Relaxed crystal structures

NbVO5 (Cmcm), relaxed in r2SCAN:
{"group": "Cmcm", "cell": {"a": 6.727, "b": 12.549, "c": 5.56}, "sites": [["Nb", "4c", 0, 0.1032, 0.25], ["O", "4a", 0, 0, 0], ["V", "4c", 0, 0.6986, 0.25], ["O", "8f", 0, 0.2245, 0.5024], ["O", "8g", 0.2903, 0.1189, 0.25]]}

LiBeVO4 (Cmcm), relaxed in r2SCAN:
{"group": "Cmcm", "cell": {"a": 5.746, "b": 8.332, "c": 5.715}, "sites": [["Be", "4c", 0, 0.3539, 0.25], ["Li", "4a", 0, 0, 0], ["V", "4c", 0, 0.6378, 0.25], ["O", "8f", 0, 0.2555, 0.4918], ["O", "8g", 0.2166, 0.4967, 0.25]]}
